Relaxed surfaces of TiTa5C3 (C2/m)

Miller indices refer to the conventional cell with roughly a = 9.6 Å, b = 7.3 Å, c = 7.9 Å, beta = 115.0°. A slab's termination, or an adsorbate's site, needn't be the most stable one. Unless it was free, the lattice is the bulk crystal's, which may come from another functional.

A (10-1) slab with H added as an adsorbate (18 C, 1 H, 30 Ta and 6 Ti atoms), relaxed in RPBE with the first 33 atoms held:
55
Lattice="7.3327 0 0 0 9.5714 0 0 0 25.1569" pbc="T T F"
Ta 0 4.719 6.341
Ti 0 8 6.32
Ta 0 1.631 6.372
C 3.666 1.597 7.537
C 3.666 7.973 7.53
C 3.666 4.787 7.57
C 0 6.379 7.605
C 0 0.013 7.668
Ta 2.197 3.198 7.727
Ta 5.135 3.198 7.727
Ta 2.198 0 7.755
Ta 5.135 0 7.755
C 0 3.172 7.756
Ta 2.2 6.374 7.77
Ta 5.133 6.374 7.77
Ti 0 1.592 9.181
Ta 0 4.79 9.18
Ta 0 7.976 9.15
Ta 3.666 1.6 9.839
Ti 3.666 4.784 9.842
Ta 3.666 7.974 9.855
Ta 1.505 0.017 11.328
Ta 5.828 0.017 11.328
C 0 1.595 11.328
Ta 1.505 3.174 11.329
C 3.666 3.203 11.305
Ta 5.828 3.174 11.329
C 0 4.781 11.334
Ta 1.513 6.381 11.328
C 3.666 6.381 11.328
Ta 5.82 6.381 11.328
C 0 7.981 11.323
C 3.666 9.56 11.352
Ta 3.666 1.592 12.819
Ta 3.666 4.79 12.808
Ti 3.666 7.977 12.805
Ti 0 1.622 13.488
Ta 0 4.787 13.494
Ta 0 7.955 13.489
C 0 0.028 14.888
Ta 2.196 3.188 14.906
Ta 5.137 3.188 14.906
Ta 2.198 6.393 14.889
Ta 5.135 6.393 14.889
Ta 2.204 9.565 14.884
Ta 5.129 9.565 14.884
C 0 3.201 14.987
C 0 6.358 15.049
C 3.666 1.596 15.122
C 3.666 4.791 15.134
C 3.666 7.976 15.08
Ta 0 1.531 16.31
Ti 0 4.761 16.318
Ta 0 8.092 16.335
H 0 0.022 17.616

A (10-1) slab with H added as an adsorbate (18 C, 1 H, 30 Ta and 6 Ti atoms), relaxed in RPBE with the first 33 atoms held:
55
Lattice="7.3327 0 0 0 9.5714 0 0 0 25.1569" pbc="T T F"
Ta 0 4.719 6.341
Ti 0 8 6.32
Ta 0 1.631 6.372
C 3.666 1.597 7.537
C 3.666 7.973 7.53
C 3.666 4.787 7.57
C 0 6.379 7.605
C 0 0.013 7.668
Ta 2.197 3.198 7.727
Ta 5.135 3.198 7.727
Ta 2.198 0 7.755
Ta 5.135 0 7.755
C 0 3.172 7.756
Ta 2.2 6.374 7.77
Ta 5.133 6.374 7.77
Ti 0 1.592 9.181
Ta 0 4.79 9.18
Ta 0 7.976 9.15
Ta 3.666 1.6 9.839
Ti 3.666 4.784 9.842
Ta 3.666 7.974 9.855
Ta 1.505 0.017 11.328
Ta 5.828 0.017 11.328
C 0 1.595 11.328
Ta 1.505 3.174 11.329
C 3.666 3.203 11.305
Ta 5.828 3.174 11.329
C 0 4.781 11.334
Ta 1.513 6.381 11.328
C 3.666 6.381 11.328
Ta 5.82 6.381 11.328
C 0 7.981 11.323
C 3.666 9.56 11.352
Ta 3.666 1.597 12.818
Ta 3.666 4.789 12.803
Ti 3.666 7.976 12.81
Ti 0 1.58 13.484
Ta 0 4.809 13.514
Ta 0 7.966 13.468
C 0 0.018 14.899
C 0 3.173 14.932
Ta 2.202 3.191 14.869
Ta 5.13 3.191 14.869
Ta 2.198 6.39 14.88
Ta 5.135 6.39 14.88
Ta 2.194 9.567 14.929
Ta 5.139 9.567 14.929
C 3.666 1.594 15.122
C 3.666 4.794 15.126
C 0 6.39 15.104
C 3.666 7.976 15.082
Ta 0 1.639 16.317
Ta 0 8.083 16.304
Ti 0 4.651 16.365
H 0 3.13 17.6

A (10-1) slab (18 C, 30 Ta and 6 Ti atoms), relaxed in RPBE with the first 33 atoms held:
54
Lattice="7.3327 0 0 0 9.5714 0 0 0 25.1569" pbc="T T F"
Ta 0 4.719 6.341
Ti 0 8 6.32
Ta 0 1.631 6.372
C 3.666 1.597 7.537
C 3.666 7.973 7.53
C 3.666 4.787 7.57
C 0 6.379 7.605
C 0 0.013 7.668
Ta 2.197 3.198 7.727
Ta 5.135 3.198 7.727
Ta 2.198 0 7.755
Ta 5.135 0 7.755
C 0 3.172 7.756
Ta 2.2 6.374 7.77
Ta 5.133 6.374 7.77
Ti 0 1.592 9.181
Ta 0 4.79 9.18
Ta 0 7.976 9.15
Ta 3.666 1.6 9.839
Ti 3.666 4.784 9.842
Ta 3.666 7.974 9.855
Ta 1.505 0.017 11.328
Ta 5.828 0.017 11.328
C 0 1.595 11.328
Ta 1.505 3.174 11.329
C 3.666 3.203 11.305
Ta 5.828 3.174 11.329
C 0 4.781 11.334
Ta 1.513 6.381 11.328
C 3.666 6.381 11.328
Ta 5.82 6.381 11.328
C 0 7.981 11.323
C 3.666 9.56 11.352
Ta 3.666 1.594 12.82
Ta 3.666 4.79 12.806
Ti 3.666 7.975 12.808
Ti 0 1.602 13.475
Ta 0 4.787 13.505
Ta 0 7.971 13.475
C 0 0.02 14.896
Ta 2.197 3.192 14.903
Ta 5.135 3.192 14.903
Ta 2.2 6.39 14.887
Ta 5.133 6.39 14.887
Ta 2.197 9.565 14.929
Ta 5.136 9.565 14.929
C 0 3.179 14.992
C 3.666 1.596 15.119
C 3.666 4.791 15.129
C 0 6.383 15.053
C 3.666 7.976 15.082
Ta 0 1.557 16.282
Ti 0 4.765 16.335
Ta 0 8.047 16.313
